Relaxed structures from a DFT study of these cases:
- a 2-atom Fe cluster on monolayer WSe2
- a single Fe adatom on monolayer WSe2
- a 3-atom Fe cluster on monolayer WSe2
- a 4-atom Fe cluster on monolayer WSe2
- a 5-atom Fe cluster on monolayer WSe2
- a 6-atom Fe cluster on monolayer WSe2

They can include metastable forms and reference structures, such as a clean host or a free molecule. Learned potentials proposed many of the starting structures, and made any amorphous part.

A slab (FeSe32W16, net moment 2 μB), relaxed in r2SCAN+rVV10:
49
Lattice="13.1976 0 0 6.5988 11.4295 0 0 0 21.8" pbc="T T F"
Se 1.654 0.955 1.982
Se 4.945 0.955 1.982
Se 8.249 0.961 1.982
Se 11.547 0.96 1.982
Se 3.299 3.805 1.982
Se 6.598 3.809 1.989
Se 13.198 3.809 1.988
Se 4.957 6.664 1.982
Se 14.84 6.664 1.982
Se 6.605 9.519 1.982
Se 9.898 9.525 1.988
Se 13.191 9.52 1.982
Se 16.497 9.524 1.981
Se 9.898 3.838 2.052
Se 8.273 6.653 2.052
Se 11.523 6.653 2.052
W 0 0 3.641
W 6.599 0 3.641
W 9.898 0.002 3.646
W 3.299 5.715 3.642
W 4.951 8.571 3.646
W 14.846 8.571 3.646
W 3.299 0 3.654
W 1.65 2.857 3.654
W 4.949 2.858 3.653
W 8.222 2.852 3.663
W 11.575 2.852 3.663
W 6.581 5.694 3.663
W 9.898 5.715 3.741
W 13.216 5.694 3.663
W 8.258 8.598 3.663
W 11.539 8.598 3.663
Se 8.239 0.934 5.314
Se 11.558 0.934 5.313
Se 1.649 0.952 5.313
Se 4.95 0.952 5.313
Se 3.299 3.811 5.313
Se 6.587 3.803 5.337
Se 13.209 3.803 5.336
Se 4.928 6.668 5.314
Se 14.868 6.668 5.313
Se 6.588 9.542 5.313
Se 9.898 9.538 5.336
Se 13.209 9.542 5.313
Se 16.497 9.524 5.308
Se 9.898 3.652 5.429
Se 8.112 6.746 5.429
Se 11.685 6.746 5.429
Fe 9.899 5.715 6.338

A slab (FeSe32W16, net moment 4 μB), relaxed in r2SCAN+rVV10:
49
Lattice="13.1976 0 0 6.5988 11.4295 0 0 0 21.8" pbc="T T F"
Se 1.645 0.95 2.009
Se 11.552 0.95 2.009
Se 4.947 0.951 1.997
Se 8.251 0.95 1.996
Se 3.297 3.809 1.996
Se 6.598 3.81 2
Se 9.901 3.809 1.996
Se 13.197 3.811 1.994
Se 4.948 6.67 1.996
Se 8.249 6.67 1.996
Se 11.549 6.668 1.993
Se 14.846 6.668 1.993
Se 6.598 9.53 2.009
Se 9.899 9.524 1.994
Se 13.197 9.523 1.993
Se 16.496 9.524 1.994
W 0 0 3.673
W 4.946 2.856 3.663
W 8.252 2.856 3.662
W 11.553 2.866 3.665
W 14.842 2.866 3.665
W 6.599 5.718 3.662
W 9.9 5.716 3.659
W 13.198 5.717 3.659
W 16.495 5.716 3.659
W 8.259 8.572 3.665
W 11.55 8.571 3.659
W 14.845 8.571 3.659
W 18.136 8.572 3.665
W 9.903 11.42 3.665
W 13.198 11.427 3.659
W 16.492 11.42 3.665
Se 4.956 0.951 5.328
Se 8.241 0.952 5.328
Se 3.302 3.817 5.328
Se 6.599 3.81 5.325
Se 9.895 3.816 5.328
Se 13.198 3.82 5.336
Se 4.945 6.661 5.328
Se 8.253 6.662 5.328
Se 11.55 6.668 5.325
Se 14.845 6.668 5.325
Se 9.906 9.52 5.336
Se 13.198 9.522 5.325
Se 16.488 9.52 5.336
Se 1.677 0.969 5.352
Se 11.52 0.968 5.352
Se 6.599 9.493 5.352
Fe 0 0 6.841

A slab (FeSe32W16, net moment 2 μB), relaxed in PBEsol:
49
Lattice="13.0828 0 0 6.5414 11.33 0 0 0 21.6103" pbc="T T F"
Se 1.64 0.947 1.943
Se 4.902 0.947 1.943
Se 8.179 0.952 1.942
Se 11.445 0.952 1.942
Se 3.271 3.771 1.943
Se 6.54 3.776 1.946
Se 13.084 3.776 1.946
Se 4.915 6.607 1.942
Se 14.71 6.607 1.942
Se 6.547 9.435 1.942
Se 9.812 9.444 1.946
Se 13.077 9.435 1.942
Se 16.354 9.442 1.945
Se 9.812 3.81 2.011
Se 8.206 6.592 2.011
Se 11.418 6.592 2.011
W 0 0 3.608
W 6.541 0 3.608
W 9.812 0.004 3.615
W 4.907 2.833 3.622
W 8.148 2.832 3.63
W 11.477 2.832 3.63
W 14.717 2.833 3.622
W 6.527 5.64 3.63
W 13.098 5.64 3.63
W 3.271 5.664 3.608
W 4.91 8.495 3.615
W 8.191 8.523 3.63
W 11.433 8.523 3.63
W 14.714 8.495 3.615
W 9.812 11.329 3.622
W 9.812 5.665 3.718
Se 1.634 0.943 5.289
Se 4.908 0.943 5.289
Se 8.166 0.928 5.289
Se 11.458 0.928 5.289
Se 3.271 3.779 5.289
Se 6.533 3.772 5.315
Se 13.091 3.772 5.315
Se 4.887 6.608 5.289
Se 14.738 6.608 5.289
Se 16.354 9.442 5.283
Se 6.533 9.459 5.289
Se 9.812 9.451 5.315
Se 13.091 9.459 5.289
Se 9.812 3.616 5.405
Se 8.038 6.689 5.405
Se 11.586 6.689 5.405
Fe 9.812 5.665 6.284

A slab (FeSe32W16, net moment 2 μB), relaxed in rev-vdW-DF2:
49
Lattice="13.2181 0 0 6.609 11.4472 0 0 0 21.8338" pbc="T T F"
Se 1.656 0.956 1.971
Se 4.953 0.956 1.971
Se 8.264 0.963 1.971
Se 11.563 0.963 1.971
Se 3.305 3.811 1.971
Se 6.608 3.815 1.976
Se 9.914 3.848 2.044
Se 13.219 3.815 1.976
Se 4.966 6.675 1.971
Se 8.289 6.661 2.044
Se 11.538 6.662 2.044
Se 14.862 6.675 1.971
Se 6.616 9.533 1.971
Se 9.914 9.54 1.976
Se 13.212 9.533 1.971
Se 16.523 9.539 1.973
W 0.001 0 3.644
W 6.608 0 3.644
W 3.305 5.723 3.644
W 3.304 -0.001 3.659
W 9.914 0.004 3.651
W 1.651 2.862 3.659
W 4.958 2.862 3.659
W 8.231 2.861 3.669
W 11.596 2.861 3.668
W 6.593 5.698 3.669
W 13.234 5.698 3.668
W 4.96 8.584 3.651
W 8.275 8.612 3.668
W 11.552 8.612 3.669
W 14.867 8.583 3.651
W 9.914 5.723 3.757
Se 8.25 0.936 5.334
Se 11.577 0.936 5.334
Se 1.651 0.953 5.333
Se 4.958 0.953 5.333
Se 3.304 3.817 5.333
Se 4.936 6.676 5.334
Se 14.891 6.676 5.334
Se 16.523 9.539 5.328
Se 6.6 9.558 5.334
Se 13.228 9.558 5.334
Se 6.599 3.81 5.361
Se 13.228 3.81 5.361
Se 9.914 9.551 5.361
Se 9.914 3.654 5.456
Se 8.121 6.758 5.456
Se 11.706 6.758 5.456
Fe 9.914 5.723 6.345

A slab (Fe2Se32W16, net moment 6 μB), relaxed in r2SCAN+rVV10:
50
Lattice="13.1976 0 0 6.5988 11.4295 0 0 0 21.8" pbc="T T F"
Se 4.95 0.948 1.978
Se 8.252 0.946 1.984
Se 1.651 0.952 1.984
Se 3.288 3.807 1.982
Se 6.604 3.807 1.977
Se 4.948 6.668 1.984
Se 8.253 6.664 1.977
Se 11.555 6.667 1.984
Se 14.838 6.66 1.988
Se 6.596 9.536 1.982
Se 9.902 9.526 1.978
Se 13.195 9.526 1.981
Se 16.499 9.536 1.988
Se 11.547 0.993 2.066
Se 9.934 3.789 2.059
Se 13.161 3.79 2.066
W 3.301 -0.001 3.649
W 6.599 0 3.65
W 4.948 2.856 3.639
W 3.297 5.712 3.649
W 6.603 5.712 3.644
W 4.95 8.575 3.649
W 8.249 8.574 3.639
W 11.548 8.572 3.65
W 14.845 8.573 3.644
W 1.667 2.831 3.659
W 8.226 2.829 3.653
W 9.912 5.748 3.653
W 13.186 5.741 3.673
W 6.631 11.427 3.659
W 16.468 11.427 3.673
W 11.546 2.858 3.784
Se 1.667 0.942 5.338
Se 8.23 0.948 5.342
Se 4.949 0.952 5.309
Se 3.318 3.807 5.313
Se 6.58 3.808 5.311
Se 4.952 6.665 5.308
Se 8.241 6.684 5.311
Se 11.542 6.685 5.342
Se 14.86 6.687 5.318
Se 6.611 9.509 5.313
Se 9.898 9.525 5.309
Se 13.195 9.526 5.312
Se 16.486 9.504 5.318
Se 11.544 0.801 5.42
Se 9.775 3.881 5.39
Se 13.326 3.889 5.42
Fe 11.592 2.832 6.529
Fe 10.045 3.722 7.827

A slab (Fe2Se32W16, net moment 6 μB), relaxed in r2SCAN+rVV10:
50
Lattice="13.1976 0 0 6.5988 11.4295 0 0 0 21.8" pbc="T T F"
Se 1.651 0.946 2.006
Se 4.941 0.949 1.989
Se 11.56 0.949 1.991
Se 8.25 0.96 1.986
Se 3.293 3.803 1.986
Se 6.601 3.822 1.996
Se 9.895 3.824 1.995
Se 13.202 3.804 1.984
Se 4.952 6.656 1.979
Se 11.547 6.655 1.975
Se 14.847 6.656 1.972
Se 6.632 9.509 2.05
Se 9.864 9.508 2.045
Se 13.194 9.529 1.965
Se 16.501 9.529 1.966
Se 8.248 6.716 2.07
W 3.299 5.711 3.647
W 13.197 5.712 3.647
W 11.57 8.541 3.634
W 18.119 8.543 3.64
W 14.847 8.57 3.623
W 13.196 11.427 3.644
W 16.5 11.427 3.646
W 3.297 0.008 3.671
W 13.203 0.013 3.673
W 4.947 2.858 3.651
W 8.248 2.863 3.657
W 11.55 2.861 3.651
W 14.844 2.863 3.66
W 6.57 5.717 3.676
W 9.93 5.724 3.671
W 8.251 8.596 3.778
Se 8.249 0.948 5.309
Se 1.659 0.95 5.349
Se 4.964 0.964 5.321
Se 11.533 0.968 5.323
Se 3.299 3.816 5.318
Se 6.59 3.797 5.325
Se 9.907 3.804 5.321
Se 13.195 3.817 5.32
Se 4.925 6.664 5.335
Se 11.57 6.67 5.334
Se 14.847 6.671 5.3
Se 13.217 9.515 5.298
Se 16.471 9.517 5.301
Se 8.246 6.577 5.406
Se 6.456 9.564 5.404
Se 10.039 9.575 5.422
Fe 8.254 8.63 6.53
Fe 8.152 10.686 7.456

A slab (Fe2Se32W16, net moment 6 μB), relaxed in r2SCAN+rVV10:
50
Lattice="13.1976 0 0 6.5988 11.4295 0 0 0 21.8" pbc="T T F"
Se 4.961 0.946 1.994
Se 8.247 0.947 1.997
Se 11.538 0.947 1.986
Se 1.653 0.956 1.984
Se 3.298 3.822 1.993
Se 6.601 3.806 1.986
Se 9.891 3.805 1.98
Se 13.201 3.819 1.983
Se 4.947 6.664 1.986
Se 8.245 6.66 1.975
Se 11.542 6.661 1.975
Se 6.591 9.522 1.978
Se 9.906 9.524 1.977
Se 14.846 6.711 2.055
Se 13.231 9.504 2.055
Se 16.466 9.507 2.056
W -0.001 -0.001 3.646
W 11.547 2.86 3.643
W 9.894 5.711 3.645
W 8.249 8.569 3.635
W 6.609 0.015 3.676
W 9.893 0.022 3.671
W 4.95 2.859 3.651
W 8.248 2.856 3.657
W 14.847 2.862 3.652
W 3.322 5.721 3.669
W 6.599 5.712 3.651
W 13.165 5.719 3.656
W 11.528 8.542 3.651
W 4.971 8.55 3.659
W 9.901 11.427 3.65
W 14.85 8.577 3.776
Se 1.649 0.952 5.311
Se 4.938 0.965 5.322
Se 8.249 0.968 5.346
Se 11.565 0.973 5.317
Se 3.305 3.801 5.32
Se 6.6 3.812 5.317
Se 9.899 3.812 5.313
Se 13.187 3.803 5.314
Se 4.967 6.659 5.339
Se 8.249 6.667 5.308
Se 11.526 6.656 5.333
Se 6.625 9.524 5.311
Se 9.88 9.519 5.309
Se 14.835 6.561 5.4
Se 13.071 9.569 5.399
Se 16.64 9.593 5.399
Fe 14.852 8.585 6.568
Fe 14.833 8.546 8.742

A slab (Fe2Se32W16, net moment 6 μB), relaxed in r2SCAN+rVV10:
50
Lattice="13.1976 0 0 6.5988 11.4295 0 0 0 21.8" pbc="T T F"
Se 1.658 0.931 1.912
Se 3.309 3.804 1.881
Se 13.185 3.809 1.904
Se 4.972 6.67 1.913
Se 14.842 6.678 1.904
Se 6.603 9.522 1.949
Se 11.55 0.949 1.954
Se 4.951 0.992 2.005
Se 8.249 0.952 1.966
Se 6.565 3.788 2.005
Se 9.89 3.799 1.962
Se 8.249 6.661 1.952
Se 11.542 6.671 1.953
Se 9.904 9.527 1.952
Se 13.202 9.537 1.962
Se 16.501 9.524 1.954
W 1.67 2.871 3.536
W 3.297 5.69 3.536
W 0.014 0.004 3.608
W 3.282 0.001 3.619
W 6.622 0 3.641
W 8.261 2.837 3.641
W 11.567 2.859 3.609
W 6.589 5.729 3.619
W 9.896 5.709 3.62
W 13.216 5.704 3.586
W 4.952 8.558 3.608
W 8.252 8.57 3.614
W 11.552 8.576 3.62
W 14.855 8.555 3.609
W 16.502 11.426 3.626
W 4.845 2.917 3.668
Se 4.928 0.924 5.291
Se 8.268 0.941 5.311
Se 1.667 1.007 5.262
Se 11.567 0.954 5.277
Se 6.612 3.843 5.291
Se 9.927 3.808 5.288
Se 13.267 3.814 5.26
Se 4.91 6.624 5.261
Se 14.878 6.605 5.26
Se 8.251 6.674 5.283
Se 11.568 6.656 5.267
Se 6.6 9.524 5.275
Se 9.894 9.519 5.283
Se 13.213 9.501 5.288
Se 16.506 9.507 5.277
Fe 3.013 3.974 5.454
Fe 4.742 2.977 6.619
Se 3.12 3.915 7.842

A slab (Fe2Se32W16, net moment 6 μB), relaxed in PBEsol:
50
Lattice="13.0828 0 0 6.5414 11.33 0 0 0 21.6103" pbc="T T F"
Se 1.635 0.944 1.943
Se 4.908 0.94 1.941
Se 8.18 0.938 1.947
Se 3.261 3.775 1.943
Se 6.546 3.775 1.94
Se 4.907 6.609 1.948
Se 8.181 6.606 1.94
Se 11.454 6.61 1.947
Se 9.817 9.443 1.941
Se 13.081 9.443 1.944
Se 6.539 9.451 1.943
Se 11.445 0.983 2.013
Se 9.847 3.757 2.017
Se 13.048 3.759 2.013
Se 14.71 6.603 1.95
Se 16.355 9.452 1.95
W 0.025 -0.001 3.626
W 3.271 0 3.617
W 6.542 -0.001 3.621
W 9.79 -0.001 3.642
W 1.649 2.811 3.626
W 4.904 2.831 3.609
W 8.154 2.806 3.625
W 3.268 5.662 3.619
W 6.547 5.662 3.617
W 9.824 5.698 3.625
W 13.072 5.685 3.642
W 4.908 8.501 3.619
W 8.177 8.5 3.609
W 11.448 8.498 3.621
W 14.716 8.499 3.615
W 11.454 2.829 3.735
Se 1.648 0.937 5.312
Se 4.903 0.944 5.288
Se 8.162 0.939 5.319
Se 3.286 3.774 5.291
Se 6.521 3.774 5.292
Se 9.702 3.84 5.346
Se 4.908 6.608 5.287
Se 8.169 6.628 5.293
Se 11.445 6.625 5.319
Se 14.73 6.626 5.296
Se 6.551 9.43 5.291
Se 9.811 9.444 5.288
Se 13.081 9.443 5.292
Se 16.345 9.422 5.296
Se 11.444 0.806 5.386
Se 13.2 3.849 5.386
Fe 11.475 2.816 6.489
Fe 10.079 3.618 7.801

A slab (Fe2Se32W16, net moment 6 μB), relaxed in rev-vdW-DF2:
50
Lattice="13.2181 0 0 6.609 11.4472 0 0 0 21.8338" pbc="T T F"
Se 8.264 0.949 1.976
Se 1.653 0.953 1.973
Se 4.957 0.95 1.971
Se 11.564 0.991 2.043
Se 3.295 3.814 1.973
Se 6.614 3.812 1.972
Se 9.945 3.798 2.044
Se 13.185 3.799 2.043
Se 4.957 6.678 1.978
Se 8.267 6.675 1.971
Se 11.572 6.678 1.976
Se 14.863 6.671 1.979
Se 6.606 9.548 1.973
Se 9.916 9.541 1.971
Se 13.216 9.54 1.971
Se 16.525 9.548 1.979
W 4.954 2.86 3.648
W 8.261 8.588 3.648
W 3.305 0 3.656
W 1.666 2.84 3.664
W 8.241 2.835 3.664
W 3.302 5.721 3.658
W 6.615 5.72 3.654
W 13.208 5.746 3.678
W 9.927 5.755 3.664
W 4.958 8.589 3.658
W 11.567 8.587 3.657
W 14.868 8.587 3.652
W 6.635 11.446 3.664
W 13.217 11.446 3.657
W 16.499 11.445 3.678
W 11.57 2.86 3.772
Se 4.956 0.953 5.334
Se 3.319 3.813 5.338
Se 6.59 3.813 5.338
Se 4.96 6.676 5.333
Se 8.254 6.695 5.338
Se 14.882 6.695 5.342
Se 6.619 9.528 5.339
Se 9.914 9.541 5.334
Se 13.215 9.541 5.337
Se 16.513 9.52 5.342
Se 11.56 0.822 5.427
Se 1.665 0.947 5.359
Se 8.244 0.946 5.364
Se 9.81 3.875 5.396
Se 13.33 3.887 5.427
Se 11.564 6.697 5.364
Fe 11.592 2.847 6.579
Fe 10.223 3.639 7.952

A slab (Fe2Se32W16, net moment 6 μB), relaxed in PBEsol:
50
Lattice="13.0828 0 0 6.5414 11.33 0 0 0 21.6103" pbc="T T F"
Se 1.635 0.946 1.95
Se 11.438 0.937 1.949
Se 3.271 3.784 1.949
Se 6.542 3.776 1.944
Se 9.81 3.777 1.942
Se 13.084 3.785 1.948
Se 4.907 6.612 1.948
Se 8.176 6.604 1.942
Se 11.447 6.612 1.947
Se 6.533 9.44 1.946
Se 9.821 9.44 1.947
Se 4.916 0.939 1.95
Se 8.177 0.939 1.951
Se 14.718 6.643 2.002
Se 13.111 9.424 2.005
Se 16.325 9.424 2.005
W 6.552 0.014 3.634
W 9.802 0.014 3.634
W 4.908 2.833 3.617
W 8.177 2.832 3.619
W 11.445 2.833 3.613
W 14.718 2.839 3.621
W 3.295 5.668 3.631
W 6.542 5.664 3.62
W 9.812 5.664 3.619
W 13.058 5.668 3.63
W 4.92 8.481 3.635
W 8.177 8.495 3.611
W 11.434 8.48 3.635
W 9.815 11.329 3.62
W 19.621 11.329 3.621
W 14.718 8.498 3.715
Se 1.636 0.946 5.289
Se 4.899 0.955 5.296
Se 8.177 0.96 5.314
Se 11.454 0.958 5.295
Se 3.279 3.766 5.295
Se 6.544 3.776 5.291
Se 9.811 3.776 5.289
Se 13.073 3.765 5.294
Se 4.92 6.601 5.315
Se 8.177 6.608 5.289
Se 11.432 6.601 5.315
Se 6.562 9.442 5.294
Se 9.791 9.442 5.294
Se 14.718 6.518 5.352
Se 12.974 9.487 5.374
Se 16.464 9.488 5.375
Fe 14.72 8.484 6.538
Fe 14.745 7.69 8.435

A slab (Fe2Se32W16, net moment 6 μB), relaxed in rev-vdW-DF2:
50
Lattice="13.2181 0 0 6.609 11.4472 0 0 0 21.8338" pbc="T T F"
Se 4.968 0.948 1.983
Se 8.26 0.946 1.988
Se 11.556 0.949 1.979
Se 1.653 0.958 1.978
Se 3.303 3.827 1.982
Se 6.61 3.812 1.974
Se 9.91 3.811 1.972
Se 13.221 3.825 1.978
Se 4.954 6.674 1.976
Se 8.259 6.672 1.967
Se 11.565 6.673 1.969
Se 14.871 6.717 2.038
Se 6.602 9.537 1.97
Se 9.92 9.539 1.969
Se 13.247 9.523 2.036
Se 16.496 9.524 2.037
W 8.262 8.582 3.644
W 6.614 0.012 3.681
W 9.91 0.016 3.679
W 4.957 2.863 3.656
W 8.261 2.861 3.661
W 11.565 2.864 3.653
W 14.87 2.868 3.66
W 3.324 5.728 3.674
W 6.61 5.721 3.655
W 9.911 5.72 3.652
W 13.193 5.728 3.667
W 4.976 8.566 3.664
W 11.548 8.561 3.659
W 9.917 11.445 3.657
W 19.825 11.446 3.656
W 14.872 8.592 3.762
Se 1.652 0.954 5.335
Se 4.944 0.968 5.346
Se 11.58 0.971 5.343
Se 3.311 3.807 5.345
Se 6.61 3.817 5.339
Se 9.912 3.818 5.336
Se 13.21 3.809 5.341
Se 8.262 6.676 5.331
Se 6.631 9.538 5.336
Se 9.896 9.535 5.334
Se 8.262 0.969 5.365
Se 14.864 6.592 5.413
Se 4.975 6.669 5.358
Se 11.546 6.668 5.355
Se 13.103 9.578 5.412
Se 16.646 9.591 5.411
Fe 14.875 8.611 6.649
Fe 14.804 8.416 8.718

A slab (Fe3Se32W16, net moment 8 μB), relaxed in r2SCAN+rVV10:
51
Lattice="13.1976 0 0 6.5988 11.4295 0 0 0 21.8" pbc="T T F"
Se 8.252 0.949 1.985
Se 1.645 0.96 1.982
Se 4.953 0.958 1.979
Se 11.544 0.963 1.988
Se 3.293 3.814 1.987
Se 6.594 3.836 2.024
Se 9.898 3.808 1.993
Se 13.188 3.805 1.995
Se 8.217 6.657 2.047
Se 11.544 6.664 1.985
Se 14.859 6.661 2.002
Se 6.585 9.532 1.981
Se 9.905 9.527 1.968
Se 13.203 9.518 1.993
Se 16.506 9.512 1.998
Se 4.981 6.65 2.06
W 3.298 0 3.637
W 13.194 0.004 3.648
W 8.244 8.627 3.64
W 11.541 8.569 3.649
W 6.598 -0.001 3.65
W 4.923 2.853 3.651
W 8.257 2.85 3.65
W 11.541 2.853 3.663
W 14.845 2.857 3.656
W 3.289 5.685 3.673
W 6.606 5.683 3.746
W 9.915 5.703 3.661
W 13.193 5.713 3.654
W 4.966 8.598 3.676
W 14.852 8.568 3.663
W 16.504 11.424 3.652
Se 4.938 0.94 5.309
Se 8.258 0.935 5.314
Se 11.551 0.949 5.324
Se 1.649 0.951 5.309
Se 3.289 3.792 5.34
Se 13.196 3.808 5.32
Se 11.559 6.669 5.326
Se 14.834 6.661 5.324
Se 6.609 9.549 5.336
Se 9.905 9.547 5.313
Se 13.192 9.524 5.313
Se 16.493 9.537 5.328
Se 6.604 3.676 5.391
Se 9.873 3.814 5.354
Se 4.88 6.71 5.389
Se 8.362 6.777 5.377
Fe 6.677 5.657 6.561
Fe 8.167 4.168 7.453
Fe 8.394 6.399 7.806

A slab (Fe3Se32W16, net moment 8 μB), relaxed in r2SCAN+rVV10:
51
Lattice="13.1976 0 0 6.5988 11.4295 0 0 0 21.8" pbc="T T F"
Se 1.652 0.96 1.995
Se 4.948 0.961 1.99
Se 8.25 0.95 1.987
Se 11.547 0.954 1.988
Se 3.304 3.838 2.04
Se 6.602 3.808 1.986
Se 9.902 3.808 1.986
Se 13.199 3.801 1.985
Se 4.927 6.651 2.04
Se 8.24 6.665 1.991
Se 11.546 6.668 1.981
Se 6.594 9.519 1.994
Se 9.896 9.526 1.993
Se 13.196 9.526 1.98
Se 16.506 9.528 1.986
Se 14.877 6.651 2.054
W 6.598 0 3.649
W 9.897 5.714 3.647
W 3.301 0.003 3.656
W 9.899 -0.001 3.656
W 13.194 0.001 3.651
W 4.975 2.86 3.66
W 8.25 2.856 3.652
W 11.549 2.856 3.657
W 14.826 2.863 3.666
W 3.315 5.705 3.745
W 6.607 5.689 3.66
W 13.167 5.687 3.651
W 8.245 8.569 3.656
W 11.551 8.57 3.651
W 14.855 8.612 3.651
W 18.131 8.585 3.667
Se 1.643 0.943 5.318
Se 4.959 0.944 5.318
Se 8.249 0.954 5.316
Se 11.546 0.953 5.319
Se 6.613 3.801 5.339
Se 9.897 3.809 5.315
Se 13.187 3.808 5.338
Se 8.26 6.662 5.316
Se 11.534 6.666 5.316
Se 6.603 9.537 5.319
Se 9.9 9.524 5.314
Se 13.191 9.538 5.318
Se 16.494 9.535 5.338
Se 3.302 3.699 5.404
Se 5.047 6.722 5.406
Se 14.745 6.728 5.36
Fe 3.313 5.706 6.523
Fe 14.898 6.643 7.763
Fe 3.49 5.598 8.685

A slab (Fe3Se32W16, net moment 8 μB), relaxed in r2SCAN+rVV10:
51
Lattice="13.1976 0 0 6.5988 11.4295 0 0 0 21.8" pbc="T T F"
Se 4.938 0.948 1.987
Se 8.255 0.951 1.983
Se 3.292 3.806 1.986
Se 6.6 3.811 1.987
Se 9.908 3.803 1.989
Se 13.195 3.81 1.985
Se 4.952 6.678 1.983
Se 8.248 6.669 1.979
Se 11.55 6.668 1.982
Se 14.844 6.669 1.981
Se 9.901 9.527 1.983
Se 13.197 9.522 1.979
Se 16.496 9.525 1.98
Se 1.621 0.937 2.056
Se 11.579 0.937 2.052
Se 6.602 9.566 2.06
W 4.947 2.857 3.65
W 6.601 5.72 3.65
W 9.898 5.717 3.645
W 16.497 5.718 3.642
W 11.548 8.573 3.65
W 14.846 8.575 3.647
W 13.197 11.427 3.642
W 8.251 2.856 3.651
W 11.563 2.881 3.666
W 14.829 2.89 3.662
W 13.197 5.713 3.651
W 8.286 8.557 3.657
W 18.113 8.572 3.659
W 9.914 11.399 3.666
W 16.482 11.404 3.657
W 13.191 0.01 3.763
Se 8.232 0.948 5.313
Se 4.968 0.952 5.314
Se 3.308 3.829 5.313
Se 6.598 3.811 5.311
Se 9.891 3.827 5.315
Se 13.197 3.829 5.344
Se 4.939 6.656 5.316
Se 8.258 6.65 5.321
Se 11.55 6.669 5.311
Se 14.846 6.67 5.31
Se 9.913 9.51 5.341
Se 13.198 9.523 5.311
Se 16.481 9.519 5.342
Se 1.767 1.026 5.393
Se 11.416 1.008 5.428
Se 6.61 9.373 5.41
Fe 6.605 11.425 6.485
Fe 11.412 0.022 7.828
Fe 6.349 9.723 7.907

A slab (Fe3Se32W16, net moment 8 μB), relaxed in r2SCAN+rVV10:
51
Lattice="13.1976 0 0 6.5988 11.4295 0 0 0 21.8" pbc="T T F"
Se 1.647 0.954 1.982
Se 4.951 0.961 1.985
Se 8.246 0.957 1.983
Se 11.55 0.953 1.98
Se 3.298 3.81 1.982
Se 6.598 3.845 2.049
Se 9.899 3.809 1.982
Se 13.196 3.806 1.981
Se 11.537 6.664 1.984
Se 14.855 6.663 1.987
Se 6.596 9.526 1.985
Se 9.895 9.522 1.98
Se 13.197 9.524 1.989
Se 16.506 9.516 1.988
Se 4.978 6.651 2.056
Se 8.212 6.652 2.059
W 3.298 -0.001 3.643
W 9.901 0 3.643
W 11.547 2.854 3.649
W 13.195 5.713 3.643
W -0.001 0 3.651
W 6.598 0.003 3.652
W 1.651 2.857 3.65
W 4.919 2.857 3.66
W 8.277 2.854 3.655
W 3.28 5.683 3.662
W 9.914 5.689 3.661
W 4.966 8.601 3.668
W 8.244 8.611 3.66
W 11.542 8.571 3.651
W 14.85 8.57 3.652
W 6.596 5.705 3.762
Se 4.938 0.94 5.315
Se 8.26 0.939 5.314
Se 1.648 0.954 5.311
Se 11.55 0.953 5.313
Se 3.284 3.798 5.342
Se 9.909 3.799 5.343
Se 13.197 3.807 5.311
Se 11.562 6.663 5.317
Se 14.827 6.664 5.314
Se 6.603 9.546 5.341
Se 9.909 9.544 5.321
Se 13.196 9.523 5.312
Se 16.488 9.542 5.316
Se 6.612 3.668 5.413
Se 4.829 6.73 5.395
Se 8.373 6.753 5.414
Fe 6.603 5.715 6.49
Fe 7.487 4.094 7.763
Fe 8.217 6.278 7.927

A slab (Fe3Se32W16, net moment 8 μB), relaxed in r2SCAN+rVV10:
51
Lattice="13.1976 0 0 6.5988 11.4295 0 0 0 21.8" pbc="T T F"
Se 11.54 0.948 1.988
Se 1.652 0.969 1.996
Se 4.947 0.968 1.996
Se 8.254 0.952 1.988
Se 6.599 3.798 1.981
Se 9.896 3.799 1.978
Se 13.196 3.798 1.979
Se 4.923 6.648 2.035
Se 14.878 6.644 2.047
Se 8.243 6.669 1.97
Se 11.55 6.67 1.968
Se 6.592 9.522 1.985
Se 9.9 9.533 1.986
Se 13.203 9.521 1.983
Se 16.501 9.527 2.002
Se 3.3 3.851 2.058
W 6.602 0 3.649
W 13.195 0.001 3.65
W 6.619 5.686 3.644
W 9.898 5.714 3.63
W 13.166 5.684 3.644
W 8.248 8.571 3.645
W 11.551 8.57 3.646
W 3.3 0.006 3.657
W 9.894 0.009 3.665
W 4.977 2.868 3.671
W 8.247 2.856 3.655
W 11.548 2.855 3.652
W 14.818 2.872 3.671
W 14.851 8.588 3.653
W 18.143 8.577 3.658
W 3.312 5.726 3.76
Se 1.64 0.947 5.32
Se 4.958 0.946 5.321
Se 8.243 0.957 5.323
Se 11.55 0.957 5.321
Se 6.616 3.811 5.34
Se 9.899 3.814 5.308
Se 13.176 3.808 5.34
Se 8.267 6.662 5.303
Se 11.524 6.662 5.306
Se 6.611 9.534 5.313
Se 9.899 9.522 5.31
Se 13.191 9.532 5.316
Se 16.502 9.519 5.345
Se 3.299 3.722 5.415
Se 5.09 6.713 5.417
Se 14.707 6.704 5.417
Fe 16.497 5.785 6.5
Fe 16.057 7.855 7.301
Fe 16.625 6.203 8.718
